Relaxed structures: amorphous Fe60B28Si12

A learned potential made each cell by melting and quenching, and DFT then relaxed it at 0 K.

A cell of the glass, with its volume free (28 B, 60 Fe and 12 Si atoms), relaxed in r2SCAN:
100
Lattice="9.934 0 0 0 9.934 0 0 0 9.934" pbc="T T T"
Fe 7.641 0.898 0.048
Fe 1.399 5.857 0.208
Fe 8.822 4.699 0.44
Fe 0.645 1.165 0.581
Si 2.649 4.071 0.611
Fe 5.575 7.645 0.636
B 5.029 5.526 0.66
B 2.626 0.324 0.834
B 7.425 6.41 0.848
Fe 1.536 8.533 0.844
B 8.702 2.465 1.148
Fe 6.625 4.145 1.056
Fe 9.38 7.175 1.127
Fe 4.814 0.562 1.373
Fe 3.408 6.732 1.408
B 5.215 2.59 1.589
B 6.741 9.499 1.566
B 3.422 8.95 1.735
Fe 0.618 3.386 1.758
Fe 9.028 9.663 1.752
Fe 2.79 2.119 2.009
B 0.101 5.375 2.036
B 1.298 6.814 2.05
Fe 7.045 1.651 2.221
Fe 4.287 4.314 2.273
B 8.293 5.84 2.342
Fe 6.046 5.847 2.559
Fe 7.489 7.803 2.62
B 0.429 8.279 2.607
Si 1.389 0.252 2.862
B 6.115 3.5 2.865
Fe 8.172 3.839 2.86
Fe 4.998 8.258 2.852
Fe 2.108 5.046 2.956
Fe 9.504 1.714 3.29
B 7.757 9.816 3.317
Fe 2.404 8.086 3.354
B 3.642 0.047 3.488
Fe 4.652 2.217 3.562
Fe 0.097 6.629 3.785
Fe 5.857 0.317 3.913
B 6.831 2.546 4.114
Si 0.255 3.95 4.1
Fe 4.011 6.112 4.117
B 3.577 3.922 4.212
Fe 9.482 9.143 4.244
B 5.882 7.021 4.255
Fe 2.08 2.187 4.417
Fe 7.687 5.92 4.516
Fe 5.722 4.383 4.744
Fe 7.103 8.499 5.035
B 4.076 0.735 5.059
Si 7.921 0.947 5.178
Fe 4.429 8.472 5.22
Fe 8.306 3.366 5.31
Si 2.06 6.917 5.266
B 8.829 7.418 5.257
Fe 2.189 9.639 5.39
Fe 2.036 4.491 5.461
Fe 4.164 2.625 5.931
Fe 9.674 5.587 5.991
Fe 0.142 0.871 6.104
B 7.189 4.976 6.345
Fe 5.807 6.536 6.267
Fe 0.39 8.181 6.331
Fe 5.931 0.33 6.375
Si 6.461 2.668 6.388
Si 3.792 5.574 6.47
Si 0.241 3.309 6.687
Fe 2.022 2.023 7.053
Si 3.702 0.417 7.227
Fe 8.017 6.98 7.232
Fe 3.243 8.027 7.236
Fe 8.028 1.517 7.529
Fe 5.33 4.243 7.482
Fe 1.785 6.313 7.472
Fe 8.262 4.127 7.755
Si 9.048 9.453 7.821
B 3.956 2.613 7.927
Fe 5.687 8.261 7.907
Fe 2.689 4.196 8.083
B 0.196 1.536 8.194
B 7.014 9.821 8.218
Si 0.061 5.285 8.354
Fe 1.557 9.711 8.454
Fe 5.419 1.267 8.587
Fe 0.186 7.593 8.71
Fe 6.514 5.71 8.947
Fe 4.051 6.228 8.863
Si 6.873 3.019 9.057
B 2.336 7.521 9.128
B 8.922 2.391 9.248
Fe 0.758 3.295 9.205
B 8.452 6.417 9.285
Fe 2.858 1.784 9.399
Fe 3.801 9.057 9.447
Fe 4.692 3.528 9.726
Fe 7.725 8.314 9.653
B 5.979 9.532 9.715
B 9.719 9.204 9.861

A cell of the glass, with its volume free (28 B, 60 Fe and 12 Si atoms), relaxed in r2SCAN:
100
Lattice="9.9507 0 0 0 9.9507 0 0 0 9.9507" pbc="T T T"
Fe 2.532 8.274 0.005
B 9.593 1.534 0.104
Fe 5.772 5.571 0.146
Fe 6.652 9.535 0.126
Fe 1.646 0.57 0.39
B 6.621 7.378 0.369
Si 4.1 9.856 0.415
Fe 7.542 1.825 0.54
Si 7.703 4.719 0.794
Fe 9.553 3.384 1.048
Fe 4.181 3.821 0.987
B 1.698 6.364 1.066
Fe 9.136 9.661 1.136
Fe 4.854 7.813 1.312
Fe 9.697 5.87 1.453
B 5.771 2.632 1.574
B 2.914 5.259 1.561
Fe 0.911 8.2 1.687
B 4.58 5.762 1.846
Fe 3.267 1.777 1.907
B 1.171 2.401 1.916
B 6.303 6.423 1.93
B 9.248 1.528 2.007
Fe 5.568 0.65 2.06
B 8.95 7.597 2.118
B 7.648 0.407 2.269
Fe 7.03 8.348 2.361
Fe 6.136 4.467 2.644
Fe 1.349 4.594 2.62
Fe 2.95 7.082 2.571
B 8.491 4.29 2.727
Fe 7.449 2.392 2.803
Fe 0.993 0.62 3.07
Fe 7.948 6.225 3.307
B 1.942 8.783 3.388
Si 4.824 8.86 3.351
Fe 9.831 2.863 3.539
Fe 3.644 4.608 3.491
Si 5.011 2.498 3.612
Fe 9.036 8.923 3.69
Si 2.242 2.704 3.814
Fe 5.251 6.55 3.803
Fe 0.611 6.869 3.768
B 9.523 4.886 4.028
Fe 6.816 0.351 4.239
Fe 3.363 0.613 4.161
B 2.472 6.085 4.389
Fe 7.483 3.888 4.681
B 5.319 4.4 4.741
Si 9.054 1.153 4.77
Si 7.167 7.91 4.834
Fe 3.223 7.999 4.822
Fe 1.372 4.522 5.216
Fe 0.968 9.182 5.25
B 4.924 9.567 5.394
Fe 8.915 6.157 5.568
Fe 5.334 1.582 5.737
Fe 1.486 1.632 5.763
Fe 3.907 5.644 5.793
Fe 6.519 5.888 5.803
Fe 3.494 3.182 5.93
Fe 9.414 3.22 6.001
Fe 1.37 6.918 6.128
Fe 8.543 9.326 6.204
B 6.478 9.658 6.195
Fe 3.154 9.784 6.419
Fe 5.285 7.856 6.475
Fe 7.503 1.606 6.738
Fe 5.908 3.845 6.742
B 7.947 4.479 6.735
B 9.638 1.152 6.926
Fe 9.859 5.122 7.539
Si 9.386 7.618 7.481
B 4.871 2.244 7.617
Fe 1.365 3.158 7.643
Si 2.3 5.265 7.569
Fe 3.13 7.474 7.566
Fe 5.272 0.225 7.841
Si 5.113 5.841 7.846
Fe 1.188 9.335 7.788
Si 7.173 8.519 7.957
Fe 2.918 1.418 8.189
Fe 7.681 5.903 8.329
B 0.608 1.354 8.42
B 3.368 9.323 8.398
Fe 8.628 3.02 8.532
Fe 3.916 3.824 8.485
Fe 8.82 0.183 8.658
B 6.839 1.282 8.697
Fe 5.057 7.949 8.915
Si 6.297 3.583 9.032
Fe 0.907 6.756 9.078
B 9.401 5.09 9.535
B 0.418 8.782 9.632
B 1.041 2.512 9.663
Fe 3.454 6.102 9.7
Fe 5.008 1.867 9.758
B 2.819 2.6 9.915
Fe 1.602 4.483 9.873
Fe 8.584 7.641 9.91

A cell of the glass, with its volume free (28 B, 60 Fe and 12 Si atoms), relaxed in r2SCAN:
100
Lattice="9.927 0 0 0 9.927 0 0 0 9.927" pbc="T T T"
Fe 3.444 2.01 0.011
Fe 1.829 9.656 0.201
Si 2.257 4.15 0.278
B 7.462 8.314 0.403
B 3.843 0.022 0.549
Fe 9.59 8.496 0.546
Fe 7.564 0.337 0.84
B 4.696 7.001 0.841
Si 1.198 1.999 0.884
Fe 7.758 2.671 1.138
B 5.986 5.79 1.141
Fe 0.421 5.968 1.139
Fe 2.781 6.327 1.059
B 8.61 4.728 1.347
Fe 5.378 1.146 1.432
B 1.501 7.953 1.546
Fe 4.942 3.783 1.6
Fe 7.828 6.626 1.552
B 3.088 2.798 1.855
Fe 5.951 8.39 1.881
Fe 3.509 8.452 2.036
Fe 9.821 0.556 2.302
Fe 2.819 0.836 2.254
Fe 9.821 3.563 2.484
Si 8.161 8.708 2.588
B 6.282 2.545 2.697
Fe 2.566 4.531 2.711
Fe 4.76 6.116 2.679
Fe 6.997 4.525 2.751
B 7.989 2.642 3.148
Fe 0.151 7.572 3.111
B 0.941 5.519 3.188
Si 4.786 0.109 3.402
Fe 7.162 0.765 3.36
Si 1.631 2.209 3.584
Fe 4.319 2.522 3.594
Fe 8.906 5.623 3.579
Si 1.633 9.265 3.603
B 4.793 7.945 3.679
Fe 2.574 6.899 3.783
Fe 6.813 6.883 3.882
B 5.639 4.945 4.24
B 3.885 5.076 4.184
B 8.513 3.824 4.377
B 3.091 0.923 4.484
Fe 9.291 1.792 4.453
B 2.88 3.764 4.573
Fe 9.17 9.384 4.663
Fe 6.642 2.847 4.816
Fe 0.763 3.947 4.817
B 0.579 6.079 4.843
Fe 6.327 8.997 4.968
Fe 3.504 8.917 5.166
Fe 4.801 6.695 5.257
B 7.559 0.88 5.48
Fe 5.078 1.115 5.546
B 9.126 5.063 5.641
Fe 1.21 7.82 5.642
Fe 1.377 0.372 5.756
Fe 4.66 3.926 5.791
Fe 7.016 5.246 5.766
Fe 8.767 7.189 5.811
Fe 2.508 5.286 5.919
Fe 2.704 2.405 5.985
B 0.63 2.249 6.163
Fe 8.562 3.104 6.305
B 7.943 9.292 6.362
B 0.563 5.859 6.663
B 3.245 0.474 6.787
Si 3.193 7.29 6.82
Si 6.595 7.425 6.802
B 9.758 8.946 6.787
Fe 9.227 0.961 7.041
Fe 4.85 8.993 7.291
Fe 6.857 1.093 7.534
Fe 6.243 3.682 7.531
Fe 0.885 3.839 7.467
Fe 4.817 5.834 7.473
Fe 4.534 1.772 7.728
Fe 8.766 5.071 7.706
Fe 2.029 8.961 7.716
Fe 3.374 3.787 8.029
B 6.812 5.649 7.993
Fe 0.167 7.358 8.104
Fe 1.66 1.529 8.158
Fe 2.046 5.901 8.447
Fe 8.068 8.887 8.386
B 0.227 9.49 8.516
Si 8.205 2.817 8.602
B 3.458 0.222 8.691
Fe 3.68 7.93 9.24
Si 8.374 6.646 9.315
Fe 6.098 7.205 9.266
Si 5.744 9.61 9.395
Fe 9.393 1.078 9.575
Si 5.753 2.663 9.57
Fe 4.508 5.151 9.666
B 1.533 7.576 9.716
Fe 9.88 3.771 9.835
Fe 7.128 4.698 9.814

A cell of the glass, with its volume free (28 B, 60 Fe and 12 Si atoms), relaxed in r2SCAN:
100
Lattice="9.9299 0 0 0 9.9299 0 0 0 9.9299" pbc="T T T"
B 3.808 2.256 0.124
Fe 9.037 3.483 0.107
Fe 4.216 6.73 0.223
Fe 5.936 2.459 0.31
B 1.24 4.384 0.318
Fe 2.752 8.926 0.341
B 2.558 1.029 0.582
Fe 3.756 4.322 0.672
B 5.551 8.385 0.744
Fe 1.922 6.396 0.781
Si 7.653 8.724 0.864
Fe 4.636 0.408 1.015
Fe 8.063 1.114 1.212
Fe 9.409 7.315 1.178
Fe 0.285 9.898 1.204
B 7.559 4.678 1.415
Fe 6.654 6.64 1.532
Fe 0.773 2.448 1.627
Si 9.664 5.011 1.747
B 1.485 8.144 1.862
B 3.599 5.885 2.064
Fe 3.513 2.407 2.196
Fe 3.938 7.982 2.225
Fe 5.884 4.06 2.408
Fe 2.015 4.481 2.406
Fe 2.274 0.191 2.477
Si 6.215 1.662 2.547
Fe 8.229 3.048 2.627
Fe 6.156 9.002 2.745
B 3.976 4.447 3.109
Si 8.226 7.696 3.127
Fe 0.869 6.491 3.199
Si 4.385 0.44 3.356
Fe 8.075 0.266 3.499
B 1.765 2.674 3.463
Si 5.541 6.799 3.53
B 2.319 8.132 3.525
Fe 0.314 8.778 3.481
Fe 7.635 5.349 3.609
Fe 0.325 1.258 3.656
Fe 0.143 4.083 4.08
Fe 3.319 6.299 4.093
Fe 4.737 2.682 4.244
B 1.987 9.536 4.52
Fe 2.826 1.372 4.711
Fe 6.966 2.391 4.711
Fe 2.704 3.966 4.784
Fe 5.343 4.804 4.832
Fe 4.179 8.653 4.807
Fe 6.942 7.896 5.044
Fe 9.334 6.408 5.148
B 1.208 2.53 5.219
B 1.508 5.668 5.166
Si 6.301 0.096 5.281
Si 9.044 8.83 5.414
Si 9.101 2.174 5.461
Fe 1.688 7.744 5.505
B 7.007 5.924 5.585
B 5.062 6.808 5.649
Fe 0.803 0.52 5.914
Fe 7.913 4.126 6.085
B 4.241 3.528 6.186
Fe 4.748 1.392 6.406
Fe 0.612 4.312 6.511
Fe 3.325 5.606 6.495
B 5.949 3.121 6.629
Si 2.86 9.77 6.599
B 6.385 7.129 6.828
B 1.259 6.311 6.931
Fe 7.382 1.391 7.023
Fe 2.416 2.55 6.991
B 9.212 0.218 7.112
Fe 4.907 8.551 7.09
Fe 5.725 5.231 7.173
Fe 8.217 6.29 7.292
Fe 0.176 8.148 7.342
Fe 7.559 8.815 7.278
Fe 9.535 2.26 7.826
B 8.962 4.431 8.048
Fe 2.803 7.626 8.126
B 5.794 1.899 8.185
Fe 4.359 3.39 8.288
Fe 7.112 3.618 8.359
Fe 1.295 0.377 8.487
Fe 2.385 4.998 8.548
B 4.284 5.592 8.52
Fe 3.862 0.685 8.621
B 0.612 3.948 8.586
Fe 0.279 6.001 8.805
Fe 6.248 7.307 8.886
B 8.68 7.607 8.909
Fe 6.287 0.071 9.071
Fe 8.82 9.74 9.054
B 7.843 1.803 9.188
B 4.572 8.668 9.222
Fe 1.859 2.572 9.404
Si 0.795 8.18 9.516
Fe 8.026 5.716 9.65
B 9.704 1.559 9.803
Si 5.865 4.924 9.865
